Relaxed structures: NbSi2 on BeTe(110)

The contact is strained to fit the semiconductor's face, in one or more orientations, and the learned potential PET-MAD chose the terminations. DFT then relaxed each cell, with the semiconductor's middle held.

A periodic cell with two interfaces (Be47Nb33Si59Te52), relaxed in r2SCAN:
191
Lattice="8.0047 0 0 0 11.3204 0 0.6211 2.8861 40.8276" pbc="T T T"
Be 2.001 2.83 0
Be 6.003 2.83 0
Te 0 4.245 0
Te 4.002 4.245 0
Be 2.001 8.49 0
Be 6.003 8.49 0
Te 0 9.905 0
Te 4.002 9.905 0
Te 2.001 1.415 2.001
Te 6.003 1.415 2.001
Be 4.002 5.66 2.001
Be 8.005 5.66 2.001
Te 2.001 7.075 2.001
Te 6.003 7.075 2.001
Be 4.002 11.32 2.001
Be 8.005 11.32 2.001
Be 2.001 2.83 4.002
Be 6.004 2.83 4.002
Te 4.002 4.245 4.002
Te 8.005 4.245 4.002
Be 2.001 8.49 4.002
Be 6.004 8.49 4.002
Te 4.002 9.905 4.002
Te 8.005 9.905 4.002
Te 2.001 1.415 6.004
Te 6.003 1.415 6.004
Be 4.002 5.66 6.004
Be 8.005 5.66 6.004
Te 2.001 7.075 6.004
Te 6.003 7.075 6.004
Be 4.002 11.32 6.004
Be 8.005 11.32 6.004
Be 6.025 2.939 7.867
Te 3.984 4.238 7.928
Be 1.979 2.852 7.974
Te 8.023 4.295 7.997
Te 7.982 9.851 8.023
Be 5.986 8.407 8.082
Be 2.005 8.479 8.07
Te 4.008 9.892 8.097
Te 6.021 1.541 9.779
Be 4.001 5.715 9.805
Be 7.955 11.382 9.884
Te 1.948 1.432 9.951
Be 7.903 5.624 10.05
Be 4.04 11.493 9.974
Te 1.995 7.022 10.13
Te 5.961 7.064 10.134
Te 3.747 4.079 11.811
Be 5.688 2.724 11.859
Be 1.726 2.562 12.166
Te 7.833 4.095 12.165
Te 7.994 10.789 12.248
Te 4.349 11.334 12.51
Si 2.599 7.498 12.845
Si 5.1 7.588 13.4
Nb 6.587 1.518 14.057
Nb 3.62 2.266 14.099
Nb 3.841 5.501 14.194
Nb 0.866 6.061 14.18
Nb 1.194 9.194 14.187
Nb 6.172 9.8 14.184
Si 1.108 1.937 14.688
Si 6.354 5.74 14.848
Si 3.673 9.507 14.913
Si 5.303 3.571 15.408
Si 2.143 4.084 15.445
Si 7.487 7.857 15.49
Si 2.544 7.384 15.59
Si 7.915 11.146 15.553
Si 4.855 11.652 15.564
Nb 7.715 3.829 16.237
Nb 2.38 11.4 16.224
Nb 5.011 7.612 16.258
Si 6.608 1.601 16.82
Si 3.484 2.351 16.801
Si 3.928 5.343 16.84
Si 0.791 6.083 16.858
Si 1.254 9.152 16.871
Si 6.14 9.845 16.86
Si 1.05 1.957 17.497
Si 6.371 5.729 17.524
Si 3.7 9.511 17.554
Nb 5.261 3.519 18.289
Nb 2.149 4.167 18.296
Nb 2.573 7.292 18.325
Nb 7.484 7.938 18.32
Nb 7.921 11.066 18.303
Nb 4.826 11.725 18.301
Si 7.707 3.838 19.047
Si 5.03 7.61 19.063
Si 2.369 11.399 19.051
Si 6.568 1.678 19.736
Si 3.513 2.246 19.733
Si 3.895 5.447 19.745
Si 6.175 9.786 19.746
Si 0.841 6.002 19.755
Si 1.219 9.226 19.756
Nb 1.038 1.96 20.4
Nb 6.372 5.729 20.391
Nb 3.697 9.501 20.397
Si 5.287 3.489 21.045
Si 7.949 11.036 21.046
Si 4.784 11.75 21.044
Si 2.128 4.202 21.05
Si 2.611 7.257 21.062
Si 7.458 7.97 21.059
Si 7.705 3.848 21.733
Si 5.036 7.612 21.735
Si 2.369 11.39 21.729
Nb 6.582 1.63 22.481
Nb 3.494 2.297 22.485
Nb 3.913 5.411 22.505
Nb 0.831 6.052 22.514
Nb 1.238 9.177 22.5
Nb 6.153 9.826 22.483
Si 1.039 1.962 23.24
Si 3.694 9.494 23.229
Si 6.377 5.724 23.257
Si 7.9 11.093 23.926
Si 4.851 11.678 23.948
Si 5.218 3.56 23.969
Si 2.195 4.154 23.993
Si 2.545 7.328 23.981
Si 7.515 7.886 23.97
Nb 7.703 3.833 24.535
Nb 5.027 7.603 24.537
Nb 2.375 11.392 24.559
Si 3.431 2.329 25.236
Si 6.093 9.834 25.241
Si 6.641 12.904 25.21
Si 0.764 6.086 25.346
Si 1.289 9.116 25.3
Si 3.987 5.4 25.399
Si 3.731 9.477 25.822
Si 1.029 1.975 25.851
Si 6.366 5.739 25.914
Nb 7.908 11.008 26.572
Nb 5.27 3.422 26.667
Nb 2.166 4.17 26.671
Nb 2.57 7.334 26.709
Nb 7.447 7.991 26.712
Nb 4.845 11.739 26.715
Si 2.359 11.093 27.242
Si 7.705 4.007 27.26
Si 6.16 9.991 28.21
Be 3.861 9.767 28.32
Te 6.947 12.909 28.443
Te 3.402 2.308 28.523
Te 4.91 7.477 28.497
Te 0.875 7.047 28.883
Te 2.775 9.94 30.713
Te 6.501 4.432 30.752
Be 0.806 8.508 30.828
Te 6.717 9.835 30.839
Te 2.517 4.491 30.911
Be 4.706 8.461 30.889
Be 4.466 3.111 30.987
Be 0.507 3.294 31.288
Be 6.609 5.71 32.818
Be 2.676 11.359 32.77
Be 6.613 11.392 32.802
Te 0.625 12.758 32.786
Te 4.622 12.796 32.773
Be 2.598 5.773 32.915
Te 4.625 7.107 32.871
Te 0.614 7.154 32.858
Be 0.621 2.886 34.824
Be 4.624 2.886 34.824
Te 2.622 4.301 34.824
Te 6.625 4.301 34.824
Be 0.621 8.546 34.824
Be 4.624 8.546 34.824
Te 2.622 9.961 34.824
Te 6.625 9.961 34.824
Be 2.622 5.716 36.825
Be 6.625 5.716 36.825
Te 0.621 7.131 36.825
Te 4.624 7.131 36.825
Be 2.622 11.376 36.825
Be 6.625 11.376 36.825
Te 0.621 12.791 36.825
Te 4.624 12.791 36.825
Be 0.621 2.886 38.826
Be 4.624 2.886 38.826
Te 2.622 4.301 38.826
Te 6.625 4.301 38.826
Be 0.621 8.546 38.826
Be 4.624 8.546 38.826
Te 2.622 9.961 38.826
Te 6.625 9.961 38.826

A periodic cell with two interfaces (Be37Nb22Si39Te43), relaxed in r2SCAN:
141
Lattice="4.0024 5.6602 0 -8.0047 5.6602 0 3.8724 1.3266 42.6697" pbc="T T T"
Be -2.001 2.83 0
Be 2.001 2.83 0
Te -4.002 4.245 0
Te 0 4.245 0
Be -2.001 8.49 0
Te -4.002 9.905 0
Be -4.002 5.66 2.001
Be 0 5.66 2.001
Be 4.002 5.66 2.001
Te -6.003 7.075 2.001
Te -2.001 7.075 2.001
Te 2.001 7.075 2.001
Be -2.001 2.83 4.002
Be 2.001 2.83 4.002
Te -4.002 4.245 4.002
Te 0 4.245 4.002
Be -2.001 8.49 4.002
Te -4.002 9.905 4.002
Be -4.002 5.66 6.003
Be 0 5.66 6.003
Be 4.002 5.66 6.003
Te -6.003 7.075 6.003
Te -2.001 7.075 6.003
Te 2.001 7.075 6.003
Be -2.007 2.835 7.996
Be 1.98 2.834 7.984
Te -3.996 4.266 8.019
Te -0.012 4.256 8.002
Be -1.996 8.501 8.016
Te -4.015 9.901 8.013
Be -3.969 5.696 10.028
Be -0.004 5.651 10.027
Be 3.942 5.654 10.024
Te -6.029 7.025 9.966
Te -1.979 7.113 10.045
Te 1.976 7.087 9.989
Be 1.919 3.104 11.556
Be -2.022 2.95 11.897
Be -1.966 8.725 11.874
Te -0.028 4.301 12.061
Te -3.949 4.41 12.093
Te -4.079 9.915 12.073
Te 1.948 7.166 13.919
Te -6.418 6.342 14.325
Te -1.769 8.039 14.361
Si -0.027 4.365 15.571
Si -4.144 7.226 15.58
Nb -0.54 10.239 16.041
Nb -0.35 1.816 16.103
Nb 0.207 6.922 16.094
Nb -3.614 9.835 16.056
Si 1.948 3.02 16.869
Si -2.108 5.72 16.864
Si 2.333 5.513 17.363
Si 1.501 8.889 17.375
Si -1.69 8.34 17.502
Si -2.447 11.725 17.497
Nb -0.081 4.377 18.222
Nb -4.077 7.21 18.168
Si 4.222 4.188 18.751
Si 0.231 6.987 18.769
Si 3.611 7.424 18.772
Si -0.371 10.224 18.75
Si 1.928 2.95 19.437
Si -2.078 5.796 19.431
Nb 2.246 5.545 20.147
Nb 1.593 8.861 20.145
Nb 5.586 6.035 20.177
Nb -1.75 8.373 20.172
Si -0.082 4.375 20.934
Si -4.086 7.207 20.911
Si 0.299 6.949 21.545
Si -0.467 10.308 21.542
Si 4.313 4.104 21.559
Si 3.54 7.457 21.562
Nb 1.926 2.968 22.214
Nb -2.084 5.785 22.217
Si 2.209 5.596 22.876
Si 5.62 5.987 22.884
Si -1.789 8.413 22.874
Si 1.63 8.817 22.87
Si -0.075 4.367 23.533
Si -4.093 7.203 23.514
Nb 0.243 6.959 24.247
Nb -0.402 10.275 24.239
Nb 4.239 4.128 24.287
Nb 3.594 7.448 24.286
Si 1.91 2.957 24.99
Si -2.066 5.77 24.987
Si -1.7 8.368 25.634
Si 2.291 5.531 25.674
Si 5.556 6.054 25.67
Si 1.548 8.888 25.657
Nb -4.068 7.194 26.245
Nb -0.086 4.367 26.397
Si 0.185 6.995 26.92
Si -0.358 10.249 26.909
Si 3.636 7.372 27.042
Si 4.227 4.189 27.064
Si 1.986 2.951 27.532
Si -2.136 5.813 27.51
Nb 2.186 5.603 28.307
Nb 5.691 6.004 28.324
Nb -1.68 8.419 28.305
Nb 1.478 8.854 28.284
Si -4.136 7.534 28.894
Te 0.001 3.961 29.318
Te -0.281 10.399 30.038
Te 0.1 6.952 30.068
Be -2.872 9.294 30.46
Te 3.887 5.687 30.589
Te 1.859 2.788 32.581
Be 3.874 7.077 32.748
Be -0.027 7.226 32.703
Te -2.217 8.387 32.667
Te 1.96 8.562 32.662
Be -4.241 7.245 33.164
Be 1.863 4.134 34.631
Te -0.103 5.623 34.596
Te 3.85 5.575 34.665
Be -2.189 9.837 34.69
Be 1.94 9.823 34.684
Te -0.137 11.155 34.714
Te 1.871 2.742 36.666
Be -4.132 6.987 36.666
Be -0.13 6.987 36.666
Be 3.872 6.987 36.666
Te -2.131 8.402 36.666
Te 1.871 8.402 36.666
Be 1.871 4.157 38.667
Te -0.13 5.572 38.667
Te 3.872 5.572 38.667
Be -2.131 9.817 38.667
Be 1.871 9.817 38.667
Te -0.13 11.232 38.667
Te 1.871 2.742 40.669
Be -4.132 6.987 40.669
Be -0.13 6.987 40.669
Be 3.872 6.987 40.669
Te -2.131 8.402 40.669
Te 1.871 8.402 40.669
